Relaxed structures: Fm-3m ScSb(100) on Pm-3m HoMg(100)

8 cells of ScSb(100) on 9 of HoMg(100), with [010] along [010]; the film is strained by −3.9% and −3.9% in the plane and +1.4% along its normal. The learned potential PET-MAD placed the film on the substrate, for up to three pairs of terminations. DFT then relaxed up to 6 Å on each side of the interface, with the rest of the substrate held and the rest of the film rigid, and the same atoms of each slab alone.

The interface (36 Ho, 36 Mg, 32 Sb and 32 Sc atoms), relaxed in r2SCAN+rVV10:
136
Lattice="11.291 0 0 0 11.291 0 0 0 40.32" pbc="T T F"
Mg 1.881 1.882 7.437
Mg 5.645 1.882 7.437
Mg 9.409 1.882 7.437
Mg 1.881 5.645 7.437
Mg 5.645 5.645 7.437
Mg 9.409 5.645 7.437
Mg 1.881 9.409 7.437
Mg 5.645 9.409 7.437
Mg 9.409 9.409 7.437
Ho 3.762 0 9.411
Ho 7.525 0 9.411
Ho 11.289 0 9.411
Ho 3.762 3.763 9.411
Ho 7.525 3.763 9.411
Ho 11.289 3.763 9.411
Ho 3.762 7.527 9.411
Ho 7.525 7.527 9.411
Ho 11.289 7.527 9.411
Mg 1.883 1.881 11.338
Mg 5.647 1.881 11.338
Mg 9.41 1.881 11.338
Mg 1.883 5.645 11.338
Mg 5.647 5.645 11.338
Mg 9.41 5.645 11.338
Mg 1.883 9.409 11.338
Mg 5.647 9.409 11.338
Mg 9.41 9.409 11.338
Ho 0 0 13.23
Ho 3.764 0 13.23
Ho 7.527 0 13.23
Ho 0 3.764 13.23
Ho 3.764 3.764 13.23
Ho 7.527 3.764 13.23
Ho 0 7.527 13.23
Ho 3.764 7.527 13.23
Ho 7.527 7.527 13.23
Mg 1.882 1.882 15.112
Mg 5.646 1.882 15.112
Mg 9.409 1.882 15.112
Mg 1.882 5.646 15.112
Mg 5.646 5.646 15.112
Mg 9.409 5.646 15.112
Mg 1.882 9.409 15.112
Mg 5.646 9.409 15.112
Mg 9.409 9.409 15.112
Ho 7.527 -0.001 16.907
Ho 0.016 0 16.984
Ho 3.74 0 16.982
Ho 0.01 3.775 16.974
Ho 3.737 3.784 17.039
Ho 7.528 3.781 16.984
Ho 0.02 7.502 17.038
Ho 3.742 7.508 16.976
Ho 7.528 7.505 16.983
Mg 9.389 1.863 18.699
Mg 5.651 9.416 18.684
Mg 5.632 1.891 18.774
Mg 9.418 9.396 18.778
Mg 1.865 1.893 18.899
Mg 9.42 5.631 18.902
Mg 5.631 5.651 18.895
Mg 1.885 9.396 18.897
Mg 1.871 5.637 19.033
Ho 7.51 11.277 20.466
Ho 3.845 0.025 20.683
Ho 7.483 3.671 20.701
Ho 7.548 7.612 20.686
Ho 3.921 7.686 20.744
Ho 11.195 11.251 20.703
Ho 11.115 3.587 20.763
Ho 3.913 3.62 20.899
Ho 11.147 7.678 20.905
Sb 9.076 1.557 22.581
Sb 5.923 9.695 22.574
Sb 3.316 1.42 23.404
Sb 6.047 4.147 23.418
Sb 8.937 7.09 23.409
Sb 0.373 9.822 23.422
Sc 6.176 1.293 23.553
Sb 0.478 4.254 23.606
Sb 3.204 6.981 23.572
Sc 8.81 9.949 23.556
Sc 0.484 1.412 23.804
Sc 8.928 4.258 23.803
Sc 6.052 6.981 23.78
Sc 3.208 9.828 23.78
Sc 3.259 4.202 24.075
Sc 0.426 7.035 24.08
Sb 6.111 1.347 26.502
Sc 3.288 1.365 26.525
Sc 6.092 4.172 26.527
Sc 8.88 7.063 26.526
Sc 0.397 9.868 26.528
Sb 8.864 9.886 26.505
Sc 8.914 1.398 26.638
Sc 0.427 4.203 26.596
Sb 8.899 4.221 26.65
Sc 3.256 7.032 26.586
Sb 6.074 7.014 26.637
Sb 3.239 9.85 26.637
Sc 6.061 9.836 26.636
Sb 0.446 1.383 26.65
Sb 3.266 4.192 26.801
Sb 0.417 7.041 26.804
Sb 3.254 1.383 29.52
Sb 8.9 1.383 29.52
Sb 0.431 4.206 29.52
Sb 6.077 4.206 29.52
Sb 3.254 7.029 29.52
Sb 8.9 7.029 29.52
Sb 0.431 9.851 29.52
Sb 6.077 9.851 29.52
Sc 0.432 1.382 29.636
Sc 6.077 1.382 29.636
Sc 3.255 4.205 29.636
Sc 8.9 4.205 29.636
Sc 0.432 7.028 29.636
Sc 6.077 7.028 29.636
Sc 3.255 9.85 29.636
Sc 8.9 9.85 29.636
Sc 3.254 1.388 32.371
Sc 8.9 1.388 32.371
Sc 0.431 4.211 32.371
Sc 6.077 4.211 32.371
Sc 3.254 7.034 32.371
Sc 8.9 7.034 32.371
Sc 0.431 9.857 32.371
Sc 6.077 9.857 32.371
Sb 0.433 1.387 32.761
Sb 6.078 1.387 32.761
Sb 3.256 4.21 32.761
Sb 8.901 4.21 32.761
Sb 0.433 7.032 32.761
Sb 6.078 7.032 32.761
Sb 3.256 9.855 32.761
Sb 8.901 9.855 32.761

The strained slab of Fm-3m ScSb(100) alone (32 Sb and 32 Sc atoms), relaxed in r2SCAN+rVV10:
64
Lattice="11.291 0 0 0 11.291 0 0 0 22.4" pbc="T T F"
Sb 3.243 1.373 6.593
Sb 8.888 1.373 6.593
Sb 0.42 4.196 6.593
Sb 6.065 4.196 6.593
Sb 3.243 7.019 6.593
Sb 8.888 7.019 6.593
Sb 0.42 9.841 6.593
Sb 6.065 9.841 6.593
Sc 0.42 1.373 6.924
Sc 6.066 1.373 6.924
Sc 3.243 4.196 6.924
Sc 8.888 4.196 6.924
Sc 0.42 7.019 6.924
Sc 6.066 7.019 6.924
Sc 3.243 9.842 6.924
Sc 8.888 9.842 6.924
Sc 3.243 1.373 9.638
Sc 8.888 1.373 9.638
Sc 0.42 4.196 9.638
Sc 6.065 4.196 9.638
Sc 3.243 7.018 9.638
Sc 8.888 7.018 9.638
Sc 0.42 9.841 9.638
Sc 6.065 9.841 9.638
Sb 0.42 1.373 9.796
Sb 6.065 1.373 9.796
Sb 3.243 4.196 9.796
Sb 8.888 4.196 9.796
Sb 0.42 7.018 9.796
Sb 6.065 7.018 9.796
Sb 3.243 9.841 9.796
Sb 8.888 9.841 9.796
Sb 3.242 1.372 12.635
Sb 8.888 1.372 12.635
Sb 0.42 4.195 12.635
Sb 6.065 4.195 12.635
Sb 3.242 7.018 12.635
Sb 8.888 7.018 12.635
Sb 0.42 9.841 12.635
Sb 6.065 9.841 12.635
Sc 0.42 1.371 12.752
Sc 6.066 1.371 12.752
Sc 3.243 4.194 12.752
Sc 8.888 4.194 12.752
Sc 0.42 7.017 12.752
Sc 6.066 7.017 12.752
Sc 3.243 9.84 12.752
Sc 8.888 9.84 12.752
Sc 3.243 1.378 15.487
Sc 8.888 1.378 15.487
Sc 0.42 4.2 15.487
Sc 6.065 4.2 15.487
Sc 3.243 7.023 15.487
Sc 8.888 7.023 15.487
Sc 0.42 9.846 15.487
Sc 6.065 9.846 15.487
Sb 0.421 1.376 15.877
Sb 6.067 1.376 15.877
Sb 3.244 4.199 15.877
Sb 8.889 4.199 15.877
Sb 0.421 7.021 15.877
Sb 6.067 7.021 15.877
Sb 3.244 9.844 15.877
Sb 8.889 9.844 15.877

The interface (36 Ho, 36 Mg, 32 Sb and 32 Sc atoms), relaxed in r2SCAN+rVV10:
136
Lattice="11.291 0 0 0 11.291 0 0 0 38.4" pbc="T T F"
Ho 3.761 0.002 6.746
Ho 7.524 0.002 6.746
Ho 11.288 0.002 6.746
Ho 3.761 3.766 6.746
Ho 7.524 3.766 6.746
Ho 11.288 3.766 6.746
Ho 3.761 7.53 6.746
Ho 7.524 7.53 6.746
Ho 11.288 7.53 6.746
Mg 1.881 1.885 8.601
Mg 5.645 1.885 8.601
Mg 9.408 1.885 8.601
Mg 1.881 5.649 8.601
Mg 5.645 5.649 8.601
Mg 9.408 5.649 8.601
Mg 1.881 9.412 8.601
Mg 5.645 9.412 8.601
Mg 9.408 9.412 8.601
Ho 3.758 0.002 10.518
Ho 7.522 0.002 10.518
Ho 11.286 0.002 10.518
Ho 3.758 3.766 10.518
Ho 7.522 3.766 10.518
Ho 11.286 3.766 10.518
Ho 3.758 7.529 10.518
Ho 7.522 7.529 10.518
Ho 11.286 7.529 10.518
Mg 1.882 1.882 12.437
Mg 5.646 1.882 12.437
Mg 9.409 1.882 12.437
Mg 1.882 5.646 12.437
Mg 5.646 5.646 12.437
Mg 9.409 5.646 12.437
Mg 1.882 9.409 12.437
Mg 5.646 9.409 12.437
Mg 9.409 9.409 12.437
Ho 0 0 14.319
Ho 3.764 0 14.319
Ho 7.527 0 14.319
Ho 0 3.764 14.319
Ho 3.764 3.764 14.319
Ho 7.527 3.764 14.319
Ho 0 7.527 14.319
Ho 3.764 7.527 14.319
Ho 7.527 7.527 14.319
Mg 1.882 5.645 15.935
Mg 1.898 1.7 16.213
Mg 5.831 5.628 16.218
Mg 9.226 5.663 16.216
Mg 1.862 9.592 16.213
Mg 5.754 1.778 16.399
Mg 9.305 9.515 16.4
Mg 9.212 1.683 16.469
Mg 5.849 9.606 16.469
Ho 0.003 3.766 17.663
Ho 3.645 3.881 17.715
Ho 0.12 7.409 17.715
Ho 3.762 7.526 17.661
Ho 3.731 0.014 18.402
Ho 7.516 3.797 18.416
Ho 7.547 7.494 18.417
Ho 0.036 11.277 18.414
Ho 7.53 0.001 19.376
Mg 1.885 5.646 19.837
Mg 1.833 2.464 19.97
Mg 9.996 5.594 19.971
Mg 5.064 5.699 19.967
Mg 1.937 8.828 19.969
Mg 5.041 2.485 20.108
Mg 10.025 2.495 20.13
Mg 5.035 8.8 20.126
Mg 10.017 8.806 20.109
Sb 3.293 1.375 22.243
Sb 6.16 4.239 22.236
Sb 8.9 7.058 22.237
Sb 0.475 9.925 22.237
Sb 0.47 4.234 22.27
Sb 3.299 7.064 22.268
Sb 8.89 1.363 22.363
Sb 6.17 9.934 22.359
Sc 3.313 4.221 22.644
Sc 0.456 7.077 22.644
Sc 0.452 1.41 22.72
Sc 8.936 4.216 22.718
Sc 6.123 7.08 22.716
Sc 3.317 9.888 22.717
Sc 6.112 1.421 22.767
Sc 8.948 9.876 22.766
Sc 3.289 1.421 25.416
Sc 8.938 1.411 25.436
Sc 0.477 4.242 25.404
Sc 6.113 4.244 25.415
Sc 3.292 7.056 25.403
Sc 8.948 7.054 25.415
Sc 0.48 9.877 25.415
Sc 6.123 9.886 25.435
Sb 0.47 1.412 25.545
Sb 3.297 4.237 25.511
Sb 8.938 4.234 25.544
Sb 0.472 7.061 25.511
Sb 6.122 7.063 25.543
Sb 3.299 9.886 25.544
Sb 6.112 1.422 25.574
Sb 8.949 9.876 25.573
Sb 3.296 1.415 28.379
Sb 8.941 1.415 28.379
Sb 0.473 4.237 28.379
Sb 6.119 4.237 28.379
Sb 3.296 7.06 28.379
Sb 8.941 7.06 28.379
Sb 0.473 9.883 28.379
Sb 6.119 9.883 28.379
Sc 0.474 1.413 28.495
Sc 6.119 1.413 28.495
Sc 3.296 4.236 28.495
Sc 8.942 4.236 28.495
Sc 0.474 7.059 28.495
Sc 6.119 7.059 28.495
Sc 3.296 9.882 28.495
Sc 8.942 9.882 28.495
Sc 3.296 1.42 31.23
Sc 8.941 1.42 31.23
Sc 0.473 4.242 31.23
Sc 6.119 4.242 31.23
Sc 3.296 7.065 31.23
Sc 8.941 7.065 31.23
Sc 0.473 9.888 31.23
Sc 6.119 9.888 31.23
Sb 0.475 1.418 31.621
Sb 6.12 1.418 31.621
Sb 3.297 4.241 31.621
Sb 8.943 4.241 31.621
Sb 0.475 7.064 31.621
Sb 6.12 7.064 31.621
Sb 3.297 9.886 31.621
Sb 8.943 9.886 31.621
